Relaxed point defects in SnSb3Mn4Co4Rh4 (P4mm)

Each is one defect in a periodic cell, named by the atoms that it adds and removes. Nearby atoms may have rearranged, and its site needn't be the most stable one. Unless it was free, the lattice is the bulk crystal's, which may come from another functional.

One Co vacancy (Co15Mn16Rh16Sb12Sn4, net moment 89.2 μB), relaxed in r2SCAN:
63
Lattice="6.1166 6.1166 -6.1742 6.1166 -6.1166 -6.1742 -6.1166 -6.1166 -6.1742" pbc="T T T"
Rh 4.58 -4.584 -13.904
Rh 1.539 -1.53 -13.89
Sn -0.007 -6.117 -12.296
Sb 3.065 -3.056 -12.288
Sn 6.116 -0.007 -12.296
Mn 0.024 -9.195 -12.214
Mn 3.058 -6.117 -12.237
Mn -0.002 -3.057 -12.238
Mn 6.115 -3.056 -12.238
Mn 3.038 0.024 -12.214
Mn 9.176 -0.002 -12.238
Sn 0.055 0.055 -12.239
Co -1.531 -7.66 -10.798
Co 1.538 -7.624 -10.795
Co -1.536 -4.578 -10.795
Co 1.537 -4.579 -10.796
Co 4.579 -4.579 -10.795
Co 1.539 -1.57 -10.794
Co -1.525 -1.525 -10.795
Co 4.573 -1.531 -10.798
Co 7.655 -1.536 -10.795
Co 4.609 1.538 -10.795
Sb 0.05 -9.229 -9.374
Mn 0 -6.117 -9.369
Mn 3.061 -3.06 -9.369
Mn 0.025 0.025 -9.387
Sb 3.004 0.05 -9.374
Mn 6.117 0 -9.369
Sb 3.064 -6.118 -9.32
Sb -0.005 -3.057 -9.319
Sb 6.111 -3.053 -9.328
Sb 9.176 -0.005 -9.319
Rh -1.515 -7.677 -7.755
Rh 4.556 -1.515 -7.755
Rh 1.544 -7.658 -7.733
Rh -1.54 -4.585 -7.723
Rh 1.54 -4.579 -7.726
Rh 4.586 -4.578 -7.716
Rh -1.561 -1.561 -7.698
Rh 1.532 -1.536 -7.729
Rh 7.649 -1.54 -7.723
Rh 1.538 1.538 -7.688
Rh 4.575 1.544 -7.733
Rh 7.654 1.54 -7.726
Rh 4.594 4.594 -7.709
Sb -3.112 -3.112 -6.063
Mn 0 -3.059 -6.063
Sb 3.061 -3.051 -6.114
Sn -0.007 -0.007 -6.111
Mn 3.06 -0.001 -6.063
Sb 3.065 3.065 -6.106
Co 1.538 -4.579 -4.622
Co 4.546 -4.578 -4.62
Co -1.547 -1.547 -4.619
Co 1.538 -1.538 -4.62
Co 1.538 1.538 -4.623
Mn -3.09 -3.09 -3.224
Mn 3.056 -3.056 -3.194
Mn -0.002 -0.002 -3.195
Sb 3.064 -0.005 -3.154
Mn 3.063 3.063 -3.198
Sb -0.001 -3.052 -3.146
Rh 1.54 1.54 -1.592
